Relaxed structures from a DFT study of Al at the Σ9 (111)/(-1-15)[1-10] asymmetric tilt grain boundary in fcc Cu

They can include metastable forms and reference structures, such as a clean host or a free molecule. Learned potentials proposed many of the starting structures, and made any amorphous part.

A slab (AlCu215), relaxed in r2SCAN with the first 36 atoms held:
216
Lattice="7.5851 0 0 0 13.1378 0 0 0 36.36" pbc="T T F"
Cu 0.634 2.524 16.839
Cu 3.162 2.524 16.839
Cu 5.69 2.524 16.839
Cu 1.898 9.424 17.022
Cu 4.426 9.424 17.022
Cu 6.955 9.424 17.022
Cu 0.634 4.901 17.358
Cu 3.162 4.901 17.358
Cu 5.69 4.901 17.358
Cu 0.634 11.555 17.568
Cu 3.162 11.555 17.568
Cu 5.69 11.555 17.568
Cu 1.898 0.599 17.704
Cu 4.426 0.599 17.704
Cu 6.955 0.599 17.704
Cu 0.634 7.413 17.713
Cu 3.162 7.413 17.713
Cu 5.69 7.413 17.713
Cu 1.898 3.541 19.184
Cu 4.426 3.541 19.184
Cu 6.955 3.541 19.184
Cu 0.634 10.026 19.457
Cu 3.162 10.026 19.457
Cu 5.69 10.026 19.457
Cu 0.634 1.389 19.61
Cu 3.162 1.389 19.61
Cu 5.69 1.389 19.61
Cu 0.634 5.734 19.612
Cu 3.162 5.734 19.612
Cu 5.69 5.734 19.612
Cu 1.898 12.249 19.642
Cu 4.426 12.249 19.642
Cu 6.955 12.249 19.642
Cu 1.898 7.91 19.709
Cu 4.426 7.91 19.709
Cu 6.955 7.91 19.709
Cu 0.651 5.728 6.537
Cu 3.179 5.728 6.537
Cu 5.708 5.728 6.536
Cu 1.917 11.898 6.501
Cu 4.445 11.898 6.5
Cu 6.974 11.898 6.501
Cu 1.913 7.932 6.806
Cu 4.441 7.932 6.805
Cu 6.97 7.931 6.805
Cu 1.919 1.253 7.047
Cu 4.447 1.253 7.047
Cu 6.975 1.253 7.047
Cu 1.914 3.77 7.613
Cu 4.442 3.77 7.612
Cu 6.971 3.77 7.613
Cu 0.653 10.05 7.573
Cu 3.182 10.05 7.574
Cu 5.71 10.05 7.573
Cu 0.652 12.705 8.398
Cu 3.18 12.705 8.398
Cu 5.709 12.705 8.398
Cu 1.916 6.164 8.546
Cu 4.444 6.164 8.546
Cu 6.972 6.164 8.546
Cu 0.651 2.051 9.014
Cu 3.179 2.051 9.014
Cu 5.707 2.051 9.014
Cu 1.918 8.556 9.154
Cu 4.446 8.555 9.154
Cu 6.974 8.556 9.154
Cu 1.913 10.964 9.688
Cu 4.442 10.964 9.688
Cu 6.97 10.964 9.688
Cu 0.648 4.418 9.777
Cu 3.177 4.418 9.776
Cu 5.705 4.418 9.777
Cu 1.913 0.307 10.43
Cu 4.441 0.307 10.43
Cu 6.97 0.307 10.43
Cu 0.649 6.886 10.574
Cu 3.178 6.886 10.574
Cu 5.706 6.886 10.574
Cu 1.91 2.713 11.117
Cu 4.438 2.714 11.117
Cu 6.967 2.713 11.117
Cu 0.647 9.298 11.183
Cu 3.176 9.298 11.183
Cu 5.704 9.298 11.183
Cu 1.908 5.148 11.834
Cu 4.436 5.148 11.834
Cu 6.964 5.148 11.834
Cu 0.643 11.706 11.753
Cu 3.171 11.706 11.753
Cu 5.699 11.706 11.753
Cu 0.642 1.031 12.511
Cu 3.171 1.031 12.511
Cu 5.699 1.031 12.511
Cu 1.908 7.621 12.657
Cu 4.436 7.621 12.657
Cu 6.965 7.621 12.657
Cu 0.641 3.452 13.186
Cu 3.169 3.452 13.186
Cu 5.698 3.452 13.186
Cu 1.904 10.011 13.233
Cu 4.432 10.011 13.233
Cu 6.96 10.011 13.233
Cu 1.902 12.432 13.775
Cu 4.43 12.432 13.775
Cu 6.958 12.432 13.775
Cu 0.639 5.856 13.872
Cu 3.168 5.856 13.872
Cu 5.696 5.856 13.872
Cu 1.904 1.812 14.596
Cu 4.432 1.812 14.595
Cu 6.96 1.812 14.596
Cu 0.64 8.385 14.808
Cu 3.168 8.385 14.808
Cu 5.697 8.385 14.808
Cu 1.901 4.142 15.294
Cu 4.429 4.142 15.294
Cu 6.958 4.142 15.295
Cu 0.633 10.785 15.258
Cu 3.161 10.785 15.259
Cu 5.689 10.785 15.259
Cu 0.637 0.059 15.726
Cu 3.166 0.058 15.726
Cu 5.694 0.058 15.726
Cu 1.901 6.535 15.861
Cu 4.429 6.534 15.861
Cu 6.957 6.535 15.861
Cu 0.639 2.889 21.511
Cu 3.167 2.889 21.513
Cu 5.695 2.889 21.513
Cu 1.903 0.657 21.646
Cu 4.431 0.656 21.647
Cu 6.959 0.656 21.645
Cu 1.903 5.018 21.619
Cu 4.431 5.019 21.62
Cu 6.959 5.019 21.619
Cu 1.905 9.423 21.642
Cu 4.433 9.423 21.641
Cu 6.961 9.424 21.642
Cu 0.639 7.203 21.715
Cu 3.167 7.203 21.715
Cu 5.696 7.203 21.715
Cu 0.639 11.576 21.662
Cu 3.167 11.577 21.661
Cu 5.696 11.577 21.66
Cu 1.913 2.142 23.639
Cu 4.442 2.142 23.64
Cu 6.971 2.142 23.639
Cu 0.647 4.307 23.669
Cu 3.176 4.309 23.673
Cu 5.704 4.309 23.672
Cu 1.911 6.485 23.737
Cu 4.44 6.488 23.739
Cu 6.968 6.485 23.737
Cu 0.648 8.691 23.721
Cu 3.178 8.692 23.72
Cu 5.704 8.692 23.721
Cu 1.913 10.876 23.72
Cu 4.44 10.877 23.719
Cu 6.968 10.876 23.72
Cu 0.648 13.07 23.697
Cu 3.177 13.07 23.698
Cu 5.705 13.07 23.698
Cu 0.647 1.401 25.728
Cu 3.175 1.403 25.728
Cu 5.704 1.402 25.727
Cu 1.911 3.586 25.74
Cu 4.439 3.586 25.74
Cu 6.968 3.585 25.739
Cu 0.648 5.761 25.779
Cu 3.176 5.766 25.783
Cu 5.705 5.765 25.784
Cu 1.914 7.957 25.78
Cu 4.44 7.961 25.787
Cu 6.966 7.957 25.78
Cu 0.647 10.152 25.776
Cu 3.177 10.151 25.782
Cu 5.702 10.152 25.782
Cu 1.911 12.344 25.767
Cu 4.439 12.344 25.77
Cu 6.967 12.344 25.767
Cu 1.921 0.675 27.801
Cu 4.449 0.676 27.8
Cu 6.976 0.675 27.801
Cu 0.655 2.859 27.797
Cu 3.183 2.861 27.799
Cu 5.712 2.861 27.799
Cu 1.918 5.045 27.831
Cu 4.447 5.044 27.831
Cu 6.977 5.046 27.83
Cu 0.655 7.238 27.835
Cu 3.184 7.236 27.842
Cu 5.711 7.236 27.842
Cu 1.916 9.425 27.834
Cu 4.448 9.428 27.845
Cu 6.98 9.425 27.834
Cu 0.655 11.619 27.825
Cu 3.182 11.617 27.828
Cu 5.713 11.618 27.828
Cu 1.925 2.135 29.844
Cu 4.453 2.135 29.844
Cu 6.98 2.135 29.845
Cu 0.661 13.092 29.85
Cu 3.19 13.091 29.85
Cu 5.717 13.09 29.85
Cu 0.659 4.312 29.861
Cu 3.189 4.314 29.862
Cu 5.715 4.314 29.863
Cu 1.927 6.499 29.892
Cu 4.454 6.501 29.88
Cu 6.98 6.5 29.893
Cu 3.192 8.698 29.894
Cu 5.714 8.698 29.895
Cu 1.927 10.899 29.885
Cu 4.452 10.899 29.871
Cu 6.979 10.9 29.885
Al 0.66 8.699 30.025

A slab (AlCu215), relaxed in r2SCAN with the first 36 atoms held:
216
Lattice="7.5851 0 0 0 13.1378 0 0 0 36.36" pbc="T T F"
Cu 0.634 2.524 16.839
Cu 3.162 2.524 16.839
Cu 5.69 2.524 16.839
Cu 1.898 9.424 17.022
Cu 4.426 9.424 17.022
Cu 6.955 9.424 17.022
Cu 0.634 4.901 17.358
Cu 3.162 4.901 17.358
Cu 5.69 4.901 17.358
Cu 0.634 11.555 17.568
Cu 3.162 11.555 17.568
Cu 5.69 11.555 17.568
Cu 1.898 0.599 17.704
Cu 4.426 0.599 17.704
Cu 6.955 0.599 17.704
Cu 0.634 7.413 17.713
Cu 3.162 7.413 17.713
Cu 5.69 7.413 17.713
Cu 1.898 3.541 19.184
Cu 4.426 3.541 19.184
Cu 6.955 3.541 19.184
Cu 0.634 10.026 19.457
Cu 3.162 10.026 19.457
Cu 5.69 10.026 19.457
Cu 0.634 1.389 19.61
Cu 3.162 1.389 19.61
Cu 5.69 1.389 19.61
Cu 0.634 5.734 19.612
Cu 3.162 5.734 19.612
Cu 5.69 5.734 19.612
Cu 1.898 12.249 19.642
Cu 4.426 12.249 19.642
Cu 6.955 12.249 19.642
Cu 1.898 7.91 19.709
Cu 4.426 7.91 19.709
Cu 6.955 7.91 19.709
Cu 0.652 5.747 6.525
Cu 3.178 5.747 6.525
Cu 5.708 5.729 6.527
Cu 1.919 11.915 6.485
Cu 4.448 11.913 6.489
Cu 6.973 11.913 6.489
Al 1.911 7.982 6.713
Cu 4.451 7.943 6.777
Cu 6.958 7.944 6.777
Cu 1.919 1.261 7.043
Cu 4.448 1.261 7.045
Cu 6.976 1.259 7.045
Cu 1.916 3.775 7.615
Cu 4.442 3.777 7.613
Cu 6.974 3.776 7.612
Cu 0.651 10.062 7.556
Cu 3.186 10.059 7.553
Cu 5.71 10.066 7.569
Cu 0.653 12.704 8.39
Cu 3.18 12.705 8.391
Cu 5.709 12.706 8.393
Cu 4.448 6.164 8.543
Cu 6.968 6.164 8.544
Cu 1.915 6.156 8.562
Cu 0.652 2.048 9.013
Cu 3.18 2.05 9.013
Cu 5.708 2.053 9.014
Cu 4.449 8.557 9.145
Cu 6.974 8.557 9.146
Cu 1.918 8.557 9.165
Cu 1.914 10.967 9.686
Cu 4.44 10.965 9.684
Cu 6.973 10.965 9.684
Cu 0.643 4.412 9.779
Cu 3.182 4.412 9.779
Cu 5.705 4.417 9.781
Cu 1.913 0.307 10.427
Cu 4.442 0.305 10.427
Cu 6.971 0.305 10.426
Cu 0.645 6.888 10.573
Cu 3.184 6.888 10.573
Cu 5.707 6.888 10.576
Cu 1.91 2.714 11.115
Cu 4.439 2.71 11.118
Cu 6.967 2.71 11.118
Cu 0.643 9.301 11.189
Cu 3.181 9.302 11.189
Cu 5.705 9.297 11.182
Cu 5.7 11.704 11.748
Cu 1.907 5.148 11.83
Cu 4.435 5.148 11.835
Cu 6.965 5.148 11.835
Cu 0.644 11.707 11.752
Cu 3.17 11.708 11.752
Cu 0.644 1.031 12.509
Cu 3.17 1.032 12.509
Cu 5.7 1.029 12.508
Cu 1.909 7.623 12.65
Cu 4.437 7.623 12.659
Cu 6.965 7.624 12.659
Cu 0.643 3.452 13.185
Cu 3.169 3.453 13.186
Cu 5.698 3.453 13.184
Cu 1.904 10.013 13.234
Cu 4.435 10.013 13.238
Cu 6.958 10.013 13.237
Cu 1.903 12.434 13.776
Cu 4.431 12.432 13.773
Cu 6.96 12.432 13.773
Cu 0.641 5.858 13.871
Cu 3.167 5.858 13.871
Cu 5.697 5.857 13.871
Cu 1.905 1.812 14.597
Cu 4.433 1.812 14.594
Cu 6.961 1.812 14.594
Cu 0.641 8.384 14.806
Cu 3.168 8.385 14.806
Cu 5.697 8.385 14.811
Cu 1.901 4.142 15.294
Cu 4.43 4.142 15.293
Cu 6.958 4.141 15.294
Cu 0.632 10.786 15.259
Cu 3.161 10.786 15.259
Cu 5.689 10.787 15.262
Cu 0.637 0.059 15.726
Cu 3.167 0.059 15.726
Cu 5.695 0.059 15.726
Cu 1.9 6.534 15.862
Cu 4.428 6.534 15.862
Cu 6.957 6.533 15.862
Cu 0.639 2.892 21.511
Cu 3.167 2.892 21.511
Cu 5.696 2.892 21.511
Cu 1.903 0.659 21.645
Cu 4.431 0.659 21.645
Cu 6.96 0.659 21.645
Cu 1.903 5.022 21.62
Cu 4.431 5.022 21.62
Cu 6.96 5.022 21.62
Cu 1.904 9.426 21.642
Cu 4.433 9.426 21.642
Cu 6.961 9.426 21.642
Cu 0.639 7.206 21.715
Cu 3.167 7.206 21.715
Cu 5.696 7.206 21.715
Cu 0.639 11.579 21.662
Cu 3.167 11.579 21.663
Cu 5.696 11.579 21.662
Cu 1.913 2.145 23.637
Cu 4.441 2.145 23.637
Cu 6.969 2.145 23.636
Cu 0.647 4.311 23.67
Cu 3.175 4.311 23.67
Cu 5.704 4.311 23.67
Cu 1.91 6.49 23.738
Cu 4.439 6.489 23.738
Cu 6.967 6.489 23.738
Cu 0.647 8.694 23.722
Cu 3.176 8.694 23.722
Cu 5.704 8.694 23.721
Cu 1.911 10.879 23.722
Cu 4.439 10.879 23.721
Cu 6.968 10.879 23.721
Cu 0.647 13.074 23.697
Cu 3.176 13.074 23.698
Cu 5.704 13.074 23.697
Cu 0.647 1.408 25.726
Cu 3.176 1.408 25.726
Cu 5.705 1.408 25.726
Cu 1.911 3.589 25.738
Cu 4.44 3.589 25.737
Cu 6.968 3.589 25.737
Cu 0.647 5.768 25.781
Cu 3.176 5.768 25.781
Cu 5.704 5.768 25.781
Cu 1.911 7.963 25.785
Cu 4.44 7.963 25.785
Cu 6.968 7.963 25.785
Cu 0.646 10.155 25.782
Cu 3.175 10.155 25.782
Cu 5.703 10.155 25.782
Cu 1.911 12.35 25.767
Cu 4.439 12.35 25.767
Cu 6.968 12.35 25.767
Cu 1.921 0.683 27.8
Cu 4.45 0.683 27.8
Cu 6.978 0.683 27.8
Cu 0.656 2.867 27.798
Cu 3.184 2.867 27.798
Cu 5.713 2.867 27.798
Cu 1.92 5.049 27.827
Cu 4.449 5.049 27.827
Cu 6.977 5.049 27.827
Cu 0.657 7.24 27.84
Cu 3.185 7.24 27.84
Cu 5.714 7.24 27.84
Cu 1.92 9.432 27.839
Cu 4.449 9.432 27.839
Cu 6.977 9.432 27.839
Cu 0.656 11.625 27.826
Cu 3.185 11.625 27.826
Cu 5.713 11.625 27.826
Cu 1.925 2.14 29.844
Cu 4.453 2.14 29.845
Cu 6.982 2.14 29.845
Cu 0.66 4.322 29.862
Cu 3.188 4.322 29.862
Cu 5.717 4.322 29.862
Cu 1.925 6.512 29.878
Cu 4.453 6.512 29.878
Cu 6.982 6.512 29.879
Cu 0.66 8.705 29.881
Cu 3.188 8.705 29.881
Cu 5.717 8.705 29.881
Cu 1.925 10.9 29.871
Cu 4.453 10.9 29.871
Cu 6.981 10.9 29.871
Cu 0.661 13.093 29.85
Cu 3.19 13.093 29.85
Cu 5.718 13.093 29.85

A slab (AlCu215), relaxed in r2SCAN with the first 36 atoms held:
216
Lattice="7.5851 0 0 0 13.1378 0 0 0 36.36" pbc="T T F"
Cu 0.634 2.524 16.839
Cu 3.162 2.524 16.839
Cu 5.69 2.524 16.839
Cu 1.898 9.424 17.022
Cu 4.426 9.424 17.022
Cu 6.955 9.424 17.022
Cu 0.634 4.901 17.358
Cu 3.162 4.901 17.358
Cu 5.69 4.901 17.358
Cu 0.634 11.555 17.568
Cu 3.162 11.555 17.568
Cu 5.69 11.555 17.568
Cu 1.898 0.599 17.704
Cu 4.426 0.599 17.704
Cu 6.955 0.599 17.704
Cu 0.634 7.413 17.713
Cu 3.162 7.413 17.713
Cu 5.69 7.413 17.713
Cu 1.898 3.541 19.184
Cu 4.426 3.541 19.184
Cu 6.955 3.541 19.184
Cu 0.634 10.026 19.457
Cu 3.162 10.026 19.457
Cu 5.69 10.026 19.457
Cu 0.634 1.389 19.61
Cu 3.162 1.389 19.61
Cu 5.69 1.389 19.61
Cu 0.634 5.734 19.612
Cu 3.162 5.734 19.612
Cu 5.69 5.734 19.612
Cu 1.898 12.249 19.642
Cu 4.426 12.249 19.642
Cu 6.955 12.249 19.642
Cu 1.898 7.91 19.709
Cu 4.426 7.91 19.709
Cu 6.955 7.91 19.709
Cu 0.649 5.711 6.536
Cu 3.18 5.706 6.533
Cu 5.704 5.706 6.533
Cu 4.447 11.917 6.486
Cu 1.928 11.953 6.466
Cu 6.966 11.954 6.465
Cu 1.922 7.9 6.79
Cu 4.438 7.914 6.793
Cu 6.954 7.901 6.791
Cu 1.92 1.284 7.047
Cu 4.448 1.262 7.042
Cu 6.975 1.283 7.048
Al 0.652 10.05 7.456
Cu 3.184 10.054 7.539
Cu 5.704 10.053 7.537
Cu 1.913 3.772 7.622
Cu 4.441 3.763 7.619
Cu 6.969 3.771 7.622
Cu 0.653 12.725 8.385
Cu 3.183 12.713 8.392
Cu 5.707 12.714 8.392
Cu 1.914 6.157 8.547
Cu 4.442 6.163 8.541
Cu 6.969 6.157 8.547
Cu 3.181 2.049 9.023
Cu 5.705 2.049 9.022
Cu 0.651 2.056 9.024
Cu 1.922 8.557 9.147
Cu 4.446 8.558 9.142
Cu 6.97 8.557 9.147
Cu 1.91 10.966 9.678
Cu 4.442 10.964 9.676
Cu 6.973 10.966 9.678
Cu 0.647 4.416 9.785
Cu 3.177 4.417 9.781
Cu 5.701 4.416 9.782
Cu 1.913 0.304 10.43
Cu 4.441 0.303 10.433
Cu 6.97 0.304 10.429
Cu 0.649 6.886 10.57
Cu 3.178 6.887 10.571
Cu 5.704 6.886 10.571
Cu 1.91 2.712 11.123
Cu 4.438 2.711 11.122
Cu 6.965 2.712 11.122
Cu 0.647 9.296 11.181
Cu 3.178 9.298 11.18
Cu 5.701 9.297 11.181
Cu 3.17 11.704 11.748
Cu 5.7 11.703 11.748
Cu 1.907 5.149 11.836
Cu 4.435 5.148 11.838
Cu 6.963 5.149 11.836
Cu 0.642 11.705 11.754
Cu 0.642 1.029 12.512
Cu 3.17 1.03 12.513
Cu 5.699 1.029 12.513
Cu 1.908 7.621 12.653
Cu 4.437 7.622 12.654
Cu 6.965 7.622 12.653
Cu 0.641 3.453 13.188
Cu 3.17 3.454 13.189
Cu 5.698 3.453 13.189
Cu 1.904 10.01 13.23
Cu 4.432 10.012 13.235
Cu 6.96 10.011 13.23
Cu 1.902 12.431 13.775
Cu 4.43 12.43 13.773
Cu 6.958 12.431 13.775
Cu 0.64 5.859 13.873
Cu 3.168 5.859 13.873
Cu 5.697 5.858 13.873
Cu 1.904 1.812 14.597
Cu 4.432 1.811 14.597
Cu 6.961 1.812 14.597
Cu 0.64 8.385 14.805
Cu 3.168 8.384 14.806
Cu 5.697 8.384 14.806
Cu 1.901 4.143 15.295
Cu 4.429 4.142 15.295
Cu 6.958 4.143 15.295
Cu 0.632 10.785 15.258
Cu 3.16 10.784 15.259
Cu 5.689 10.784 15.259
Cu 0.638 0.058 15.726
Cu 3.167 0.057 15.726
Cu 5.694 0.057 15.726
Cu 1.9 6.535 15.863
Cu 4.429 6.535 15.862
Cu 6.957 6.535 15.863
Cu 0.639 2.893 21.51
Cu 3.167 2.893 21.51
Cu 5.696 2.893 21.51
Cu 1.903 0.659 21.645
Cu 4.431 0.659 21.645
Cu 6.96 0.659 21.645
Cu 1.903 5.023 21.62
Cu 4.431 5.023 21.62
Cu 6.959 5.023 21.62
Cu 1.904 9.426 21.642
Cu 4.433 9.426 21.642
Cu 6.961 9.426 21.642
Cu 0.639 7.207 21.716
Cu 3.167 7.207 21.716
Cu 5.695 7.207 21.716
Cu 0.639 11.579 21.663
Cu 3.168 11.579 21.663
Cu 5.696 11.579 21.662
Cu 1.913 2.146 23.636
Cu 4.441 2.146 23.636
Cu 6.969 2.146 23.637
Cu 0.647 4.312 23.67
Cu 3.175 4.312 23.671
Cu 5.704 4.312 23.67
Cu 1.91 6.49 23.738
Cu 4.439 6.49 23.738
Cu 6.967 6.49 23.738
Cu 0.647 8.695 23.722
Cu 3.176 8.695 23.722
Cu 5.704 8.695 23.722
Cu 1.911 10.88 23.722
Cu 4.439 10.88 23.722
Cu 6.968 10.88 23.722
Cu 0.647 13.075 23.698
Cu 3.176 13.075 23.697
Cu 5.704 13.075 23.697
Cu 0.647 1.409 25.726
Cu 3.176 1.409 25.726
Cu 5.704 1.409 25.726
Cu 1.911 3.59 25.738
Cu 4.44 3.59 25.738
Cu 6.968 3.59 25.738
Cu 0.647 5.769 25.781
Cu 3.176 5.769 25.781
Cu 5.704 5.769 25.782
Cu 1.912 7.964 25.786
Cu 4.44 7.964 25.786
Cu 6.968 7.964 25.786
Cu 0.647 10.156 25.783
Cu 3.175 10.156 25.783
Cu 5.703 10.156 25.783
Cu 1.911 12.35 25.767
Cu 4.439 12.35 25.767
Cu 6.967 12.35 25.767
Cu 1.921 0.684 27.8
Cu 4.449 0.684 27.8
Cu 6.978 0.684 27.8
Cu 0.656 2.868 27.798
Cu 3.184 2.868 27.798
Cu 5.712 2.868 27.798
Cu 1.92 5.05 27.828
Cu 4.448 5.05 27.828
Cu 6.977 5.05 27.828
Cu 0.656 7.241 27.841
Cu 3.185 7.241 27.841
Cu 5.713 7.241 27.841
Cu 1.92 9.433 27.84
Cu 4.448 9.432 27.84
Cu 6.977 9.433 27.84
Cu 0.656 11.626 27.826
Cu 3.185 11.626 27.827
Cu 5.713 11.626 27.826
Cu 1.925 2.141 29.845
Cu 4.453 2.141 29.845
Cu 6.981 2.141 29.845
Cu 0.66 4.323 29.863
Cu 3.188 4.323 29.863
Cu 5.716 4.323 29.863
Cu 1.925 6.513 29.879
Cu 4.453 6.513 29.879
Cu 6.981 6.513 29.879
Cu 0.66 8.706 29.882
Cu 3.188 8.706 29.882
Cu 5.717 8.706 29.882
Cu 1.924 10.901 29.872
Cu 4.453 10.901 29.872
Cu 6.981 10.901 29.872
Cu 0.661 13.094 29.851
Cu 3.189 13.094 29.851
Cu 5.718 13.094 29.851

A slab (AlCu215), relaxed in r2SCAN with the first 36 atoms held:
216
Lattice="7.5851 0 0 0 13.1378 0 0 0 36.36" pbc="T T F"
Cu 0.634 2.524 16.839
Cu 3.162 2.524 16.839
Cu 5.69 2.524 16.839
Cu 1.898 9.424 17.022
Cu 4.426 9.424 17.022
Cu 6.955 9.424 17.022
Cu 0.634 4.901 17.358
Cu 3.162 4.901 17.358
Cu 5.69 4.901 17.358
Cu 0.634 11.555 17.568
Cu 3.162 11.555 17.568
Cu 5.69 11.555 17.568
Cu 1.898 0.599 17.704
Cu 4.426 0.599 17.704
Cu 6.955 0.599 17.704
Cu 0.634 7.413 17.713
Cu 3.162 7.413 17.713
Cu 5.69 7.413 17.713
Cu 1.898 3.541 19.184
Cu 4.426 3.541 19.184
Cu 6.955 3.541 19.184
Cu 0.634 10.026 19.457
Cu 3.162 10.026 19.457
Cu 5.69 10.026 19.457
Cu 0.634 1.389 19.61
Cu 3.162 1.389 19.61
Cu 5.69 1.389 19.61
Cu 0.634 5.734 19.612
Cu 3.162 5.734 19.612
Cu 5.69 5.734 19.612
Cu 1.898 12.249 19.642
Cu 4.426 12.249 19.642
Cu 6.955 12.249 19.642
Cu 1.898 7.91 19.709
Cu 4.426 7.91 19.709
Cu 6.955 7.91 19.709
Al 0.649 5.694 6.436
Cu 3.174 5.725 6.527
Cu 5.707 5.724 6.527
Cu 1.917 11.898 6.498
Cu 4.445 11.9 6.498
Cu 6.973 11.897 6.499
Cu 1.903 7.933 6.795
Cu 4.434 7.932 6.803
Cu 6.963 7.933 6.794
Cu 1.918 1.251 7.043
Cu 4.447 1.256 7.047
Cu 6.976 1.251 7.043
Cu 1.915 3.762 7.593
Cu 4.444 3.77 7.612
Cu 6.972 3.762 7.593
Cu 0.652 10.051 7.569
Cu 3.182 10.052 7.57
Cu 5.708 10.052 7.571
Cu 0.652 12.704 8.395
Cu 3.18 12.707 8.395
Cu 5.709 12.706 8.395
Cu 4.441 6.163 8.544
Cu 1.914 6.165 8.56
Cu 6.969 6.165 8.559
Cu 0.651 2.046 9.014
Cu 3.178 2.05 9.015
Cu 5.709 2.049 9.015
Cu 4.448 8.554 9.149
Cu 6.976 8.556 9.15
Cu 1.921 8.557 9.15
Cu 1.913 10.964 9.687
Cu 4.442 10.965 9.686
Cu 6.971 10.964 9.686
Cu 0.648 4.417 9.767
Cu 3.178 4.414 9.773
Cu 5.703 4.415 9.773
Cu 1.913 0.304 10.43
Cu 4.442 0.305 10.429
Cu 6.97 0.304 10.43
Cu 0.649 6.892 10.579
Cu 3.184 6.89 10.584
Cu 5.699 6.89 10.583
Cu 1.909 2.715 11.113
Cu 4.438 2.712 11.117
Cu 6.967 2.715 11.113
Cu 0.647 9.299 11.185
Cu 3.177 9.297 11.182
Cu 5.704 9.297 11.183
Cu 1.907 5.148 11.831
Cu 4.435 5.146 11.829
Cu 6.965 5.148 11.831
Cu 0.642 11.705 11.753
Cu 3.171 11.705 11.753
Cu 5.7 11.705 11.752
Cu 0.643 1.032 12.508
Cu 3.17 1.032 12.509
Cu 5.701 1.032 12.508
Cu 1.909 7.622 12.659
Cu 4.436 7.627 12.671
Cu 6.964 7.622 12.659
Cu 0.641 3.452 13.184
Cu 3.169 3.452 13.185
Cu 5.698 3.453 13.185
Cu 1.905 10.012 13.235
Cu 4.433 10.014 13.234
Cu 6.96 10.012 13.235
Cu 1.902 12.434 13.774
Cu 4.431 12.435 13.773
Cu 6.96 12.433 13.774
Cu 0.639 5.856 13.873
Cu 3.168 5.855 13.87
Cu 5.696 5.856 13.87
Cu 1.904 1.812 14.595
Cu 4.433 1.811 14.594
Cu 6.961 1.812 14.594
Cu 0.64 8.384 14.807
Cu 3.168 8.387 14.816
Cu 5.698 8.387 14.815
Cu 1.901 4.141 15.293
Cu 4.429 4.14 15.295
Cu 6.958 4.141 15.293
Cu 0.633 10.786 15.259
Cu 3.162 10.787 15.259
Cu 5.688 10.787 15.259
Cu 0.638 0.059 15.727
Cu 3.167 0.059 15.726
Cu 5.695 0.059 15.726
Cu 1.901 6.533 15.862
Cu 4.429 6.533 15.862
Cu 6.957 6.533 15.862
Cu 0.64 2.891 21.511
Cu 3.168 2.891 21.511
Cu 5.696 2.891 21.511
Cu 1.903 0.658 21.645
Cu 4.431 0.658 21.645
Cu 6.96 0.658 21.645
Cu 1.903 5.021 21.62
Cu 4.431 5.021 21.62
Cu 6.96 5.021 21.62
Cu 1.903 9.425 21.643
Cu 4.432 9.426 21.642
Cu 6.961 9.426 21.642
Cu 0.639 7.206 21.716
Cu 3.167 7.206 21.715
Cu 5.696 7.206 21.715
Cu 0.639 11.579 21.662
Cu 3.167 11.579 21.663
Cu 5.696 11.579 21.662
Cu 1.912 2.144 23.637
Cu 4.441 2.144 23.637
Cu 6.969 2.144 23.637
Cu 0.647 4.31 23.671
Cu 3.175 4.31 23.671
Cu 5.703 4.31 23.67
Cu 1.91 6.488 23.738
Cu 4.439 6.488 23.738
Cu 6.967 6.488 23.738
Cu 0.647 8.694 23.723
Cu 3.176 8.694 23.721
Cu 5.704 8.694 23.721
Cu 1.911 10.879 23.722
Cu 4.439 10.879 23.722
Cu 6.968 10.879 23.722
Cu 0.647 13.073 23.698
Cu 3.176 13.073 23.698
Cu 5.704 13.073 23.698
Cu 0.647 1.406 25.727
Cu 3.176 1.406 25.727
Cu 5.704 1.406 25.727
Cu 1.911 3.588 25.738
Cu 4.44 3.588 25.738
Cu 6.968 3.588 25.738
Cu 0.647 5.766 25.781
Cu 3.175 5.766 25.781
Cu 5.703 5.766 25.781
Cu 1.911 7.961 25.785
Cu 4.44 7.961 25.785
Cu 6.968 7.961 25.785
Cu 0.647 10.154 25.783
Cu 3.175 10.153 25.783
Cu 5.703 10.154 25.783
Cu 1.911 12.348 25.768
Cu 4.439 12.348 25.767
Cu 6.968 12.348 25.768
Cu 1.921 0.681 27.801
Cu 4.449 0.681 27.8
Cu 6.978 0.681 27.801
Cu 0.656 2.866 27.798
Cu 3.184 2.866 27.798
Cu 5.712 2.866 27.798
Cu 1.92 5.048 27.828
Cu 4.448 5.048 27.828
Cu 6.977 5.048 27.828
Cu 0.657 7.239 27.84
Cu 3.185 7.238 27.84
Cu 5.713 7.238 27.84
Cu 1.92 9.43 27.839
Cu 4.448 9.43 27.839
Cu 6.977 9.43 27.839
Cu 0.656 11.623 27.827
Cu 3.185 11.623 27.826
Cu 5.713 11.623 27.826
Cu 1.925 2.138 29.845
Cu 4.453 2.138 29.845
Cu 6.981 2.138 29.845
Cu 0.66 4.321 29.863
Cu 3.188 4.321 29.863
Cu 5.716 4.321 29.863
Cu 1.925 6.51 29.879
Cu 4.453 6.51 29.879
Cu 6.981 6.51 29.879
Cu 0.66 8.703 29.881
Cu 3.188 8.703 29.881
Cu 5.717 8.703 29.881
Cu 1.925 10.898 29.871
Cu 4.453 10.898 29.871
Cu 6.981 10.898 29.871
Cu 0.661 13.091 29.851
Cu 3.189 13.091 29.851
Cu 5.718 13.091 29.851
